Relaxed structures from a DFT study of Hf(NMe2)4 adsorbed on bare θ-TaN(0001), ending in Ta

They can include metastable forms and reference structures, such as a clean host or a free molecule. Learned potentials proposed many of the starting structures, and made any amorphous part.

A slab (C8H24HfN40Ta48), relaxed in r2SCAN+rVV10 with the first 36 atoms held:
121
Lattice="10.1499 0 0 -5.0749 8.79 0 0 0 33" pbc="T T F"
Ta 0 0 5
Ta 5.075 0 5
Ta 2.537 1.465 5
Ta 7.612 1.465 5
Ta 0 2.93 5
Ta 5.075 2.93 5
Ta -2.537 4.395 5
Ta 2.537 4.395 5
Ta 0 5.86 5
Ta 5.075 5.86 5
Ta -2.537 7.325 5
Ta 2.537 7.325 5
N 3.383 0 6.44
N 8.458 0 6.44
N 0.846 1.465 6.44
N 5.921 1.465 6.44
N -1.692 2.93 6.44
N 3.383 2.93 6.44
N 0.846 4.395 6.44
N 5.921 4.395 6.44
N -1.692 5.86 6.44
N 3.383 5.86 6.44
N -4.229 7.325 6.44
N 0.846 7.325 6.44
Ta 0 0 7.88
Ta 5.075 0 7.88
Ta 2.537 1.465 7.88
Ta 7.612 1.465 7.88
Ta 0 2.93 7.88
Ta 5.075 2.93 7.88
Ta -2.537 4.395 7.88
Ta 2.537 4.395 7.88
Ta 0 5.86 7.88
Ta 5.075 5.86 7.88
Ta -2.537 7.325 7.88
Ta 2.537 7.325 7.88
N 3.384 -0.001 9.319
N 8.456 0.002 9.322
N 0.846 1.466 9.319
N 5.922 1.468 9.327
N 3.386 2.929 9.322
N 8.453 2.929 9.327
N 0.844 4.393 9.319
N 5.923 4.39 9.326
N -1.694 5.856 9.322
N 3.384 5.86 9.318
N 0.845 7.325 9.319
N 5.92 7.323 9.318
Ta -0.002 0.003 10.76
Ta 5.078 0.005 10.767
Ta 2.542 1.465 10.762
Ta 7.609 1.467 10.786
Ta -0.007 2.93 10.765
Ta 5.078 2.929 10.785
Ta 2.541 4.395 10.76
Ta 7.609 4.39 10.784
Ta -0.003 5.856 10.761
Ta 5.078 5.854 10.765
Ta -2.539 7.32 10.761
Ta 2.535 7.329 10.762
N 0.854 1.468 12.161
N 5.921 1.466 12.214
N 3.373 2.93 12.186
N 8.45 2.927 12.213
N 0.85 4.391 12.16
N 5.922 4.386 12.212
N -1.689 5.865 12.185
N 3.382 5.868 12.16
N 0.839 7.32 12.164
N 5.915 7.327 12.159
N -1.693 8.781 12.164
N 3.388 8.781 12.186
Ta 2.498 1.459 13.644
Ta 0.046 2.926 13.62
Ta 2.498 4.412 13.628
Ta 0.017 5.884 13.636
Ta 5.048 5.898 13.62
Ta 2.552 7.289 13.643
Ta -2.526 7.352 13.636
Ta -0.025 8.747 13.62
Ta -5.042 8.764 13.628
Ta 7.642 1.43 13.727
Ta 5.029 2.938 13.726
Ta -2.527 4.414 13.723
N 7.813 1.046 16.026
H 2.801 1.767 15.984
N 4.606 2.894 16.023
N -2.322 4.772 16.023
H 2.659 7.71 15.997
H -0.421 5.722 16.054
H -2.45 6.894 16.052
H 4.288 0.79 16.178
H -0.367 3.95 16.212
H 6.138 6.055 16.21
H 1.072 8.513 16.185
H 9.751 0.202 16.262
Hf 6.751 2.91 16.268
H 2.907 4.155 16.254
C 3.821 1.739 16.446
H -0.448 1.963 16.376
H 4.459 4.988 16.378
C -0.938 4.834 16.491
C -2.96 6.002 16.489
C 2.128 8.582 16.454
C 9.151 1.059 16.63
C 3.948 4.059 16.627
H 3.63 1.749 17.529
H 2.229 8.429 17.539
H -0.876 4.963 17.581
H -2.88 6.121 17.579
H 9.084 0.974 17.725
H 3.901 3.956 17.721
H 5.744 1.185 18.213
N 6.805 3.014 18.352
C 6.139 1.878 18.963
H -2.337 4.748 18.976
C 7.303 3.881 19.391
H 6.821 1.297 19.605
H 5.288 2.188 19.592
H 8.016 3.359 20.05
H 6.49 4.252 20.037

A slab (C8H24HfN40Ta48), relaxed in r2SCAN+rVV10 with the first 36 atoms held:
121
Lattice="10.1499 0 0 -5.0749 8.79 0 0 0 33" pbc="T T F"
Ta 0 0 5
Ta 5.075 0 5
Ta 2.537 1.465 5
Ta 7.612 1.465 5
Ta 0 2.93 5
Ta 5.075 2.93 5
Ta -2.537 4.395 5
Ta 2.537 4.395 5
Ta 0 5.86 5
Ta 5.075 5.86 5
Ta -2.537 7.325 5
Ta 2.537 7.325 5
N 3.383 0 6.44
N 8.458 0 6.44
N 0.846 1.465 6.44
N 5.921 1.465 6.44
N -1.692 2.93 6.44
N 3.383 2.93 6.44
N 0.846 4.395 6.44
N 5.921 4.395 6.44
N -1.692 5.86 6.44
N 3.383 5.86 6.44
N -4.229 7.325 6.44
N 0.846 7.325 6.44
Ta 0 0 7.88
Ta 5.075 0 7.88
Ta 2.537 1.465 7.88
Ta 7.612 1.465 7.88
Ta 0 2.93 7.88
Ta 5.075 2.93 7.88
Ta -2.537 4.395 7.88
Ta 2.537 4.395 7.88
Ta 0 5.86 7.88
Ta 5.075 5.86 7.88
Ta -2.537 7.325 7.88
Ta 2.537 7.325 7.88
N 3.382 -0.001 9.319
N 8.456 0.003 9.321
N 0.842 1.468 9.321
N 5.925 1.465 9.321
N -1.692 2.929 9.332
N 3.382 2.929 9.316
N 0.842 4.39 9.321
N 5.925 4.394 9.321
N -1.694 5.855 9.321
N 3.383 5.86 9.319
N -4.229 7.323 9.316
N 0.846 7.325 9.316
Ta -0.002 0.003 10.762
Ta 5.078 0.001 10.761
Ta 2.533 1.467 10.762
Ta 7.614 1.469 10.79
Ta -0.006 2.929 10.791
Ta 5.079 2.93 10.762
Ta 2.533 4.393 10.76
Ta 7.615 4.389 10.791
Ta -0.002 5.857 10.762
Ta 5.079 5.858 10.761
Ta -2.538 7.32 10.761
Ta 2.537 7.329 10.762
N 0.847 1.463 12.178
N 5.916 1.463 12.177
N 3.381 2.928 12.165
N 8.457 2.928 12.247
N 0.847 4.396 12.177
N 5.917 4.394 12.178
N -1.691 5.86 12.177
N 3.383 5.859 12.162
N 0.846 7.325 12.167
N 5.921 7.322 12.165
N -1.695 8.788 12.161
N 3.383 8.787 12.178
Ta 2.558 1.454 13.64
Ta 5.052 2.928 13.61
Ta 2.566 4.408 13.626
Ta 0.009 5.872 13.609
Ta 5.058 5.869 13.635
Ta -2.542 7.345 13.633
Ta 2.536 7.301 13.639
Ta -5.066 8.775 13.607
Ta -0.028 8.775 13.627
Ta 7.581 1.422 13.75
Ta 0.051 2.937 13.752
Ta -2.556 4.428 13.751
N 7.398 1.051 16.053
H 2.257 1.754 16.098
N 0.462 2.903 16.057
N 7.385 4.783 16.064
H -2.62 6.905 16.147
H 2.417 7.711 16.085
H 5.473 5.715 16.156
H 5.455 0.228 16.343
H 0.768 0.802 16.282
Hf 8.464 2.917 16.308
H 5.435 3.95 16.283
H 2.145 4.176 16.348
H -1.07 6.057 16.277
H 3.988 8.523 16.274
H 5.514 1.987 16.38
H 0.592 5.003 16.385
C 1.235 1.754 16.539
C 2.931 8.594 16.53
C 6.007 4.831 16.568
C -2.119 6.003 16.562
C 6.063 1.092 16.67
C 1.093 4.081 16.675
H 1.386 1.802 17.627
H 2.812 8.482 17.617
H 5.977 4.937 17.661
H -2.196 6.088 17.655
H 6.141 1.055 17.767
H 1.085 3.993 17.771
H 9.465 1.168 18.271
N 8.412 3.003 18.398
C 9.065 1.863 19.015
H -2.734 4.743 19.032
C 7.914 3.867 19.441
H 8.372 1.287 19.651
H -0.24 2.169 19.654
H 7.192 3.346 20.09
H -1.423 4.222 20.095

A slab (C8H24HfN40Ta48), relaxed in r2SCAN+rVV10 with the first 36 atoms held:
121
Lattice="10.1499 0 0 -5.0749 8.79 0 0 0 33" pbc="T T F"
Ta 0 0 5
Ta 5.075 0 5
Ta 2.537 1.465 5
Ta 7.612 1.465 5
Ta 0 2.93 5
Ta 5.075 2.93 5
Ta -2.537 4.395 5
Ta 2.537 4.395 5
Ta 0 5.86 5
Ta 5.075 5.86 5
Ta -2.537 7.325 5
Ta 2.537 7.325 5
N 3.383 0 6.44
N 8.458 0 6.44
N 0.846 1.465 6.44
N 5.921 1.465 6.44
N -1.692 2.93 6.44
N 3.383 2.93 6.44
N 0.846 4.395 6.44
N 5.921 4.395 6.44
N -1.692 5.86 6.44
N 3.383 5.86 6.44
N -4.229 7.325 6.44
N 0.846 7.325 6.44
Ta 0 0 7.88
Ta 5.075 0 7.88
Ta 2.537 1.465 7.88
Ta 7.612 1.465 7.88
Ta 0 2.93 7.88
Ta 5.075 2.93 7.88
Ta -2.537 4.395 7.88
Ta 2.537 4.395 7.88
Ta 0 5.86 7.88
Ta 5.075 5.86 7.88
Ta -2.537 7.325 7.88
Ta 2.537 7.325 7.88
N 8.457 -0.001 9.32
N 0.845 1.467 9.319
N 5.919 1.465 9.321
N -1.693 2.935 9.327
N 3.383 2.931 9.32
N 0.842 4.399 9.33
N 5.926 4.394 9.329
N -1.691 5.858 9.337
N 3.383 5.858 9.32
N -4.223 7.322 9.325
N 0.842 7.319 9.328
N -1.694 8.784 9.325
Ta 0.004 -0.001 10.755
Ta 2.533 1.462 10.754
Ta 7.611 1.47 10.759
Ta -0.003 2.936 10.769
Ta 5.077 2.93 10.76
Ta -2.533 4.398 10.791
Ta 2.538 4.398 10.761
Ta -0.004 5.859 10.792
Ta 5.082 5.859 10.764
Ta -2.537 7.319 10.787
Ta 2.535 7.321 10.759
Ta -0.005 8.784 10.763
N 3.397 8.789 12.146
N 3.375 0.003 12.179
N 0.842 1.468 12.173
N 5.91 1.458 12.172
N -1.693 2.93 12.2
N 3.376 2.929 12.168
N 0.847 4.394 12.207
N 5.924 4.393 12.201
N 3.389 5.857 12.175
N -4.229 7.328 12.186
N 0.839 7.323 12.202
N -1.69 5.855 12.275
Ta 0.009 0.015 13.622
Ta 5.085 0.01 13.618
Ta 7.648 1.386 13.606
Ta 2.545 1.468 13.605
Ta -0.016 2.905 13.648
Ta 5.005 2.9 13.63
Ta 2.56 4.367 13.625
Ta 5.07 5.888 13.63
Ta 2.599 7.386 13.606
Ta -2.547 7.393 13.731
Ta 7.568 4.386 13.764
Ta -0.014 5.85 13.77
H 6.744 2.749 14.448
H 1.812 5.949 14.437
C 0.849 4.255 15.383
C 5.736 4.442 15.36
H 5.12 3.541 15.686
H 1.921 4.173 15.737
H 0.366 3.305 15.766
H 5.135 5.304 15.761
N 7.053 4.326 15.963
N 0.273 5.463 15.964
H 0.607 0.04 16.151
N -2.588 7.837 16.18
H 4.345 0.068 16.288
H 2.933 1.13 16.28
Hf -1.775 5.909 16.332
H 2.134 6.434 16.341
H 6.838 2.261 16.419
C 3.314 0.16 16.646
H 5.606 7.129 16.64
C -3.94 8.034 16.712
C 1.176 6.223 16.837
C 7.222 3.184 16.871
H 8.283 3.025 17.07
H 0.724 7.186 17.082
H 3.325 0.203 17.747
H 6.705 3.374 17.818
H 1.365 5.675 17.765
H -3.906 8.362 17.76
H -0.171 4.084 18.248
N -1.581 5.647 18.395
C -0.759 4.62 18.998
H -2.974 7.101 19.012
C -2.335 6.323 19.429
H -1.367 3.873 19.534
H -0.054 5.041 19.733
H -2.983 5.627 19.987
H -1.672 6.8 20.169

A slab (C8H24HfN40Ta48), relaxed in r2SCAN+rVV10 with the first 36 atoms held:
121
Lattice="10.1499 0 0 -5.0749 8.79 0 0 0 33" pbc="T T F"
Ta 0 0 5
Ta 5.075 0 5
Ta 2.537 1.465 5
Ta 7.612 1.465 5
Ta 0 2.93 5
Ta 5.075 2.93 5
Ta -2.537 4.395 5
Ta 2.537 4.395 5
Ta 0 5.86 5
Ta 5.075 5.86 5
Ta -2.537 7.325 5
Ta 2.537 7.325 5
N 3.383 0 6.44
N 8.458 0 6.44
N 0.846 1.465 6.44
N 5.921 1.465 6.44
N -1.692 2.93 6.44
N 3.383 2.93 6.44
N 0.846 4.395 6.44
N 5.921 4.395 6.44
N -1.692 5.86 6.44
N 3.383 5.86 6.44
N -4.229 7.325 6.44
N 0.846 7.325 6.44
Ta 0 0 7.88
Ta 5.075 0 7.88
Ta 2.537 1.465 7.88
Ta 7.612 1.465 7.88
Ta 0 2.93 7.88
Ta 5.075 2.93 7.88
Ta -2.537 4.395 7.88
Ta 2.537 4.395 7.88
Ta 0 5.86 7.88
Ta 5.075 5.86 7.88
Ta -2.537 7.325 7.88
Ta 2.537 7.325 7.88
N 0.845 1.466 9.32
N 5.915 1.466 9.331
N 3.388 2.929 9.329
N 8.453 2.933 9.327
N 0.847 4.398 9.327
N 5.921 4.393 9.338
N -1.695 5.857 9.333
N 3.389 5.86 9.327
N 0.844 7.324 9.327
N 5.922 7.32 9.33
N -1.692 8.787 9.327
N 3.381 8.789 9.319
Ta 2.538 1.464 10.758
Ta 7.606 1.467 10.759
Ta -0.001 2.934 10.755
Ta 5.077 2.93 10.783
Ta 2.545 4.396 10.766
Ta 7.607 4.393 10.787
Ta -0.001 5.861 10.768
Ta 5.079 5.857 10.78
Ta -2.541 7.319 10.773
Ta 2.542 7.326 10.759
Ta -0.005 8.787 10.768
Ta 5.072 8.788 10.751
N 8.453 0.003 12.166
N 0.831 1.474 12.151
N 5.912 1.462 12.209
N 3.397 2.928 12.198
N 8.461 2.914 12.18
N 0.857 4.405 12.184
N -1.697 5.852 12.211
N 3.406 5.867 12.191
N 0.848 7.323 12.184
N 5.913 7.327 12.2
N -1.703 8.783 12.195
N 5.917 4.383 12.259
Ta 10.105 0.051 13.613
Ta 7.615 1.417 13.617
Ta 2.453 1.504 13.593
Ta 0.019 2.937 13.618
Ta 2.569 4.411 13.613
Ta 0.01 5.88 13.648
Ta 2.524 7.311 13.609
Ta -0.032 8.741 13.648
Ta -2.42 4.317 13.71
Ta 5.087 5.877 13.734
Ta -2.542 7.359 13.654
Ta 5.086 2.944 13.757
H 4.075 1.433 14.446
H -3.186 5.757 14.628
H 1.728 5.824 14.686
C 6.034 1.402 15.383
C -0.724 4.402 15.409
C -4.277 7.524 15.356
H 0.015 3.619 15.722
H -4.78 8.468 15.712
H 5.525 0.466 15.752
H 7.073 1.28 15.776
H -0.273 5.351 15.804
H -3.239 7.611 15.794
N 5.318 2.559 15.941
N 5.17 6.352 15.887
N -1.984 4.131 16.093
H 3.388 7.429 16.232
Hf 6.166 4.496 16.348
H 3.611 1.402 16.446
H 8.769 2.125 16.469
C 4.03 6.681 16.728
C 4.222 2.22 16.85
H 3.553 3.081 16.945
H 3.415 5.792 16.888
C 8.359 2.988 17.011
H 7.42 2.686 17.493
H 4.36 7.076 17.697
H 4.603 1.937 17.839
H -1.097 3.28 17.806
N 5.895 4.678 18.403
H -2.216 5.21 18.591
H 3.831 4.344 18.681
C 7.043 5.066 19.208
C 4.727 4.591 19.251
H -3.294 6.013 19.735
H 4.534 5.54 19.775
H 4.849 3.818 20.027
H 7.283 4.312 19.975

The free adsorbate (C8H24HfN4), relaxed in r2SCAN+rVV10:
37
C8H24HfN4
Hf 0.013 0.005 -0.02
C 0.158 -1.016 2.931
N 0.046 0.098 2.017
C 0.012 1.365 2.718
H 1.07 -0.951 3.544
H -0.695 -1.061 3.625
H 0.196 -1.963 2.386
H -0.856 1.436 3.391
H -0.048 2.198 2.011
H 0.912 1.516 3.334
C 0.082 -2.95 -0.475
N 0.842 -1.734 -0.68
C 2.082 -1.979 -1.38
H 0.625 -3.676 0.149
H -0.87 -2.735 0.025
H -0.157 -3.45 -1.426
H 2.627 -1.046 -1.532
H 1.909 -2.431 -2.369
H 2.736 -2.667 -0.823
C -3.076 0.563 0.092
N -1.919 0.108 -0.646
C -2.279 -0.385 -1.961
H -3.815 -0.241 0.228
H -3.588 1.388 -0.426
H -2.783 0.917 1.083
H -1.394 -0.745 -2.496
H -2.994 -1.22 -1.904
H -2.743 0.4 -2.577
C 0.646 2.659 -1.673
N 1.021 1.599 -0.768
C 2.371 1.757 -0.263
H 0.697 3.646 -1.187
H 1.307 2.698 -2.55
H -0.376 2.51 -2.025
H 2.5 2.708 0.276
H 2.621 0.952 0.441
H 3.119 1.729 -1.069

A slab (C8H24HfN40Ta48), relaxed in rev-vdW-DF2 with the first 36 atoms held:
121
Lattice="10.1844 0 0 -5.0922 8.8199 0 0 0 33.1122" pbc="T T F"
Ta 0 0 5.017
Ta 5.092 0 5.017
Ta 2.546 1.47 5.017
Ta 7.638 1.47 5.017
Ta 0 2.94 5.017
Ta 5.092 2.94 5.017
Ta -2.546 4.41 5.017
Ta 2.546 4.41 5.017
Ta 0 5.88 5.017
Ta 5.092 5.88 5.017
Ta -2.546 7.35 5.017
Ta 2.546 7.35 5.017
N 3.394 0 6.462
N 8.487 0 6.462
N 0.849 1.47 6.462
N 5.941 1.47 6.462
N -1.698 2.94 6.462
N 3.395 2.94 6.462
N 0.849 4.41 6.462
N 5.941 4.41 6.462
N -1.698 5.88 6.462
N 3.394 5.88 6.462
N -4.243 7.35 6.462
N 0.849 7.35 6.462
Ta 0 0 7.907
Ta 5.092 0 7.907
Ta 2.546 1.47 7.907
Ta 7.638 1.47 7.907
Ta 0 2.94 7.907
Ta 5.092 2.94 7.907
Ta -2.546 4.41 7.907
Ta 2.546 4.41 7.907
Ta 0 5.88 7.907
Ta 5.092 5.88 7.907
Ta -2.546 7.35 7.907
Ta 2.546 7.35 7.907
N 3.396 0 9.351
N 8.485 0.003 9.354
N 0.848 1.471 9.351
N 5.943 1.474 9.359
N 3.398 2.939 9.354
N 8.481 2.939 9.359
N 0.847 4.408 9.351
N 5.943 4.405 9.359
N -1.7 5.876 9.354
N 3.396 5.88 9.351
N 5.94 7.348 9.351
N 0.848 7.351 9.351
Ta -0.002 0.003 10.797
Ta 5.096 0.006 10.804
Ta 2.551 1.471 10.798
Ta 7.636 1.473 10.822
Ta -0.007 2.94 10.802
Ta 5.096 2.939 10.822
Ta 2.55 4.41 10.796
Ta 7.636 4.406 10.821
Ta -0.003 5.877 10.797
Ta 5.096 5.874 10.802
Ta -2.547 7.346 10.797
Ta 2.544 7.355 10.798
N 0.857 1.473 12.2
N 3.385 2.941 12.227
N 0.853 4.406 12.199
N -1.694 5.885 12.227
N 3.393 5.888 12.2
N 0.843 7.345 12.203
N 5.935 7.352 12.199
N -1.698 8.813 12.202
N 3.4 8.812 12.227
N 5.943 1.474 12.258
N 8.478 2.938 12.256
N 5.944 4.401 12.256
Ta 2.504 1.467 13.681
Ta 0.044 2.937 13.663
Ta 2.504 4.421 13.67
Ta 0.019 5.908 13.675
Ta 5.068 5.916 13.663
Ta 2.564 7.311 13.68
Ta -2.531 7.381 13.674
Ta -5.061 8.789 13.67
Ta -0.023 8.781 13.662
Ta 7.666 1.438 13.772
Ta 5.051 2.949 13.772
Ta -2.534 4.433 13.769
N 7.852 1.055 16.073
H 2.819 1.775 16.052
N 4.626 2.918 16.075
N -2.323 4.787 16.094
H -0.415 5.744 16.099
H -2.456 6.917 16.119
H 2.667 7.739 16.064
H 4.32 0.803 16.242
H 1.078 8.558 16.247
H 9.797 0.201 16.3
Hf 6.779 2.921 16.332
H -0.355 3.961 16.264
H 2.913 4.177 16.298
H 6.16 6.071 16.286
H -0.43 1.975 16.401
H 4.471 5.026 16.403
C 3.847 1.758 16.515
C -0.93 4.852 16.549
C 2.141 8.625 16.522
C -2.964 6.02 16.565
C 9.197 1.068 16.67
C 3.964 4.09 16.671
H 3.666 1.775 17.609
H -0.855 4.987 17.647
H 2.244 8.485 17.617
H -2.879 6.139 17.664
H 9.139 0.99 17.775
H 3.923 4 17.775
H 5.712 1.122 18.377
N 6.803 2.95 18.434
H -2.328 4.695 18.995
C 6.14 1.836 19.098
C 7.347 3.835 19.443
H 6.84 1.266 19.745
H 5.308 2.181 19.749
H 8.081 3.312 20.093
H 6.553 4.228 20.114

A slab (C8H24HfN40Ta48), relaxed in vdW-DF2 with the first 36 atoms held:
121
Lattice="10.427 0 0 -5.2135 9.03 0 0 0 33.9009" pbc="T T F"
Ta 0 0 5.136
Ta 5.214 0 5.136
Ta 2.606 1.505 5.136
Ta 7.82 1.505 5.136
Ta 0 3.01 5.136
Ta 5.214 3.01 5.136
Ta -2.606 4.515 5.136
Ta 2.606 4.515 5.136
Ta 0 6.02 5.136
Ta 5.213 6.02 5.136
Ta -2.606 7.525 5.136
Ta 2.606 7.525 5.136
N 3.475 0 6.616
N 8.689 0 6.616
N 0.869 1.505 6.616
N 6.083 1.505 6.616
N -1.738 3.01 6.616
N 3.475 3.01 6.616
N 0.869 4.515 6.616
N 6.083 4.515 6.616
N -1.738 6.02 6.616
N 3.475 6.02 6.616
N -4.345 7.525 6.616
N 0.869 7.525 6.616
Ta 0 0 8.095
Ta 5.214 0 8.095
Ta 2.606 1.505 8.095
Ta 7.82 1.505 8.095
Ta 0 3.01 8.095
Ta 5.214 3.01 8.095
Ta -2.606 4.515 8.095
Ta 2.606 4.515 8.095
Ta 0 6.02 8.095
Ta 5.213 6.02 8.095
Ta -2.606 7.525 8.095
Ta 2.606 7.525 8.095
N 3.477 0 9.571
N 8.686 0.004 9.576
N 0.867 1.506 9.571
N 6.085 1.51 9.584
N 3.48 3.009 9.576
N 8.682 3.009 9.584
N 0.866 4.513 9.571
N 6.085 4.508 9.584
N -1.741 6.015 9.576
N 3.477 6.019 9.571
N 0.868 7.527 9.571
N 6.082 7.522 9.571
Ta 5.218 0.007 11.06
Ta 10.423 0.004 11.051
Ta 2.613 1.506 11.052
Ta 7.816 1.511 11.093
Ta -0.009 3.01 11.06
Ta 5.22 3.01 11.093
Ta 2.612 4.514 11.051
Ta 7.816 4.508 11.091
Ta -0.004 6.016 11.05
Ta 5.218 6.013 11.06
Ta -2.608 7.52 11.05
Ta 2.605 7.531 11.052
N 0.876 1.507 12.475
N 3.468 3.01 12.511
N 0.874 4.51 12.475
N -1.735 6.025 12.509
N 3.473 6.028 12.475
N 0.861 7.521 12.476
N 6.075 7.528 12.475
N -1.738 9.022 12.476
N 3.479 9.023 12.511
N 6.086 1.511 12.554
N 8.677 3.009 12.554
N 6.087 4.505 12.554
Ta 2.552 1.503 13.994
Ta 0.042 3.007 13.992
Ta 2.552 4.52 13.992
Ta 0.022 6.059 13.99
Ta 5.19 6.055 13.992
Ta 2.632 7.477 13.994
Ta -2.584 7.564 13.99
Ta -5.182 8.986 13.992
Ta -0.021 8.995 13.99
Ta -2.585 4.552 14.142
Ta 7.854 1.462 14.151
Ta 5.159 3.018 14.151
N 8.044 1.12 16.557
N 4.767 3.016 16.556
N -2.392 4.888 16.625
H 2.985 1.829 16.66
H -0.459 5.807 16.716
H -2.547 7.023 16.709
H 2.683 8.014 16.653
H 4.482 0.901 16.816
H -0.455 2.021 16.849
Hf 6.948 3.006 16.819
H -0.429 4.047 16.828
H 4.596 5.137 16.846
H 6.333 6.181 16.823
H 1.136 8.853 16.813
H 9.986 0.26 16.862
H 3.059 4.278 16.859
C 4.006 1.844 17.081
C -0.986 4.931 17.127
C -3.05 6.133 17.123
C 2.191 8.906 17.078
C 9.409 1.147 17.169
C 4.114 4.216 17.166
H 3.901 1.901 18.172
H -0.953 5.016 18.221
H -2.994 6.208 18.216
H 2.294 8.838 18.168
H 9.339 1.148 18.266
H 4.15 4.156 18.263
H 5.851 1.092 19.009
N 6.911 2.948 18.965
H -2.501 4.737 19.507
C 6.274 1.83 19.689
C 7.436 3.886 19.968
H 6.997 1.308 20.337
H 5.459 2.186 20.339
H 8.169 3.397 20.631
H 6.631 4.274 20.614

A slab (N36Ta48), relaxed in rev-vdW-DF2 with the first 36 atoms held:
84
Lattice="10.1844 0 0 -5.0922 8.8199 0 0 0 33.1122" pbc="T T F"
Ta 0 0 5.017
Ta 5.092 0 5.017
Ta 2.546 1.47 5.017
Ta 7.638 1.47 5.017
Ta 0 2.94 5.017
Ta 5.092 2.94 5.017
Ta -2.546 4.41 5.017
Ta 2.546 4.41 5.017
Ta 0 5.88 5.017
Ta 5.092 5.88 5.017
Ta -2.546 7.35 5.017
Ta 2.546 7.35 5.017
N 3.394 0 6.462
N 8.487 0 6.462
N 0.849 1.47 6.462
N 5.941 1.47 6.462
N -1.698 2.94 6.462
N 3.395 2.94 6.462
N 0.849 4.41 6.462
N 5.941 4.41 6.462
N -1.698 5.88 6.462
N 3.394 5.88 6.462
N -4.243 7.35 6.462
N 0.849 7.35 6.462
Ta 0 0 7.907
Ta 5.092 0 7.907
Ta 2.546 1.47 7.907
Ta 7.638 1.47 7.907
Ta 0 2.94 7.907
Ta 5.092 2.94 7.907
Ta -2.546 4.41 7.907
Ta 2.546 4.41 7.907
Ta 0 5.88 7.907
Ta 5.092 5.88 7.907
Ta -2.546 7.35 7.907
Ta 2.546 7.35 7.907
N 3.394 -0.001 9.354
N 8.487 -0.001 9.354
N 0.848 1.47 9.354
N 5.941 1.47 9.354
N -1.698 2.94 9.354
N 3.394 2.94 9.354
N 0.848 4.409 9.354
N 5.941 4.409 9.354
N -1.698 5.879 9.354
N 3.394 5.879 9.354
N -4.244 7.349 9.354
N 0.848 7.349 9.354
Ta 0 0 10.805
Ta 5.092 0 10.805
Ta 2.546 1.47 10.805
Ta 7.638 1.47 10.805
Ta 0 2.94 10.805
Ta 5.092 2.94 10.805
Ta -2.546 4.41 10.805
Ta 2.546 4.41 10.805
Ta 0 5.88 10.805
Ta 5.092 5.88 10.805
Ta -2.546 7.35 10.805
Ta 2.546 7.35 10.805
N 0.848 1.469 12.22
N 5.94 1.469 12.22
N 3.394 2.939 12.22
N 8.486 2.939 12.22
N 0.848 4.409 12.22
N 5.94 4.409 12.22
N -1.698 5.879 12.22
N 3.394 5.879 12.22
N 0.848 7.349 12.22
N 5.94 7.349 12.22
N -1.698 8.819 12.22
N 3.394 8.819 12.22
Ta 2.545 1.468 13.688
Ta 7.637 1.468 13.688
Ta -0.001 2.938 13.688
Ta 5.091 2.938 13.688
Ta 2.545 4.408 13.688
Ta 7.637 4.408 13.688
Ta -0.001 5.878 13.688
Ta 5.091 5.878 13.688
Ta -2.547 7.348 13.688
Ta 2.545 7.348 13.688
Ta -0.001 8.818 13.688
Ta 5.091 8.818 13.688

A slab (N36Ta48), relaxed in vdW-DF2 with the first 36 atoms held:
84
Lattice="10.427 0 0 -5.2135 9.03 0 0 0 33.9009" pbc="T T F"
Ta 0 0 5.136
Ta 5.214 0 5.136
Ta 2.606 1.505 5.136
Ta 7.82 1.505 5.136
Ta 0 3.01 5.136
Ta 5.214 3.01 5.136
Ta -2.606 4.515 5.136
Ta 2.606 4.515 5.136
Ta 0 6.02 5.136
Ta 5.213 6.02 5.136
Ta -2.606 7.525 5.136
Ta 2.606 7.525 5.136
N 3.475 0 6.616
N 8.689 0 6.616
N 0.869 1.505 6.616
N 6.083 1.505 6.616
N -1.738 3.01 6.616
N 3.475 3.01 6.616
N 0.869 4.515 6.616
N 6.083 4.515 6.616
N -1.738 6.02 6.616
N 3.475 6.02 6.616
N -4.345 7.525 6.616
N 0.869 7.525 6.616
Ta 0 0 8.095
Ta 5.214 0 8.095
Ta 2.606 1.505 8.095
Ta 7.82 1.505 8.095
Ta 0 3.01 8.095
Ta 5.214 3.01 8.095
Ta -2.606 4.515 8.095
Ta 2.606 4.515 8.095
Ta 0 6.02 8.095
Ta 5.213 6.02 8.095
Ta -2.606 7.525 8.095
Ta 2.606 7.525 8.095
N 3.475 -0.001 9.577
N 8.689 -0.001 9.577
N 0.869 1.504 9.577
N 6.082 1.504 9.577
N -1.738 3.01 9.577
N 3.475 3.01 9.577
N 0.869 4.514 9.577
N 6.082 4.514 9.577
N -1.738 6.019 9.577
N 3.475 6.019 9.577
N -4.345 7.525 9.577
N 0.869 7.525 9.577
Ta 0 0 11.064
Ta 5.213 0 11.064
Ta 2.607 1.505 11.064
Ta 7.82 1.505 11.064
Ta 0 3.01 11.064
Ta 5.214 3.01 11.064
Ta -2.607 4.515 11.064
Ta 2.607 4.515 11.064
Ta 0 6.02 11.064
Ta 5.214 6.02 11.064
Ta -2.607 7.525 11.064
Ta 2.607 7.525 11.064
N 0.868 1.504 12.503
N 6.081 1.504 12.503
N 3.475 3.009 12.503
N 8.688 3.009 12.503
N 0.868 4.513 12.503
N 6.081 4.514 12.503
N -1.739 6.019 12.503
N 3.475 6.018 12.503
N 0.868 7.523 12.503
N 6.081 7.523 12.503
N -1.739 9.029 12.503
N 3.475 9.029 12.503
Ta 2.605 1.502 14.022
Ta 7.819 1.502 14.022
Ta -0.002 3.007 14.022
Ta 5.212 3.007 14.022
Ta 2.605 4.512 14.022
Ta 7.819 4.512 14.022
Ta -0.002 6.017 14.022
Ta 5.212 6.017 14.022
Ta -2.608 7.522 14.022
Ta 2.605 7.522 14.022
Ta -0.002 9.027 14.022
Ta 5.212 9.027 14.022
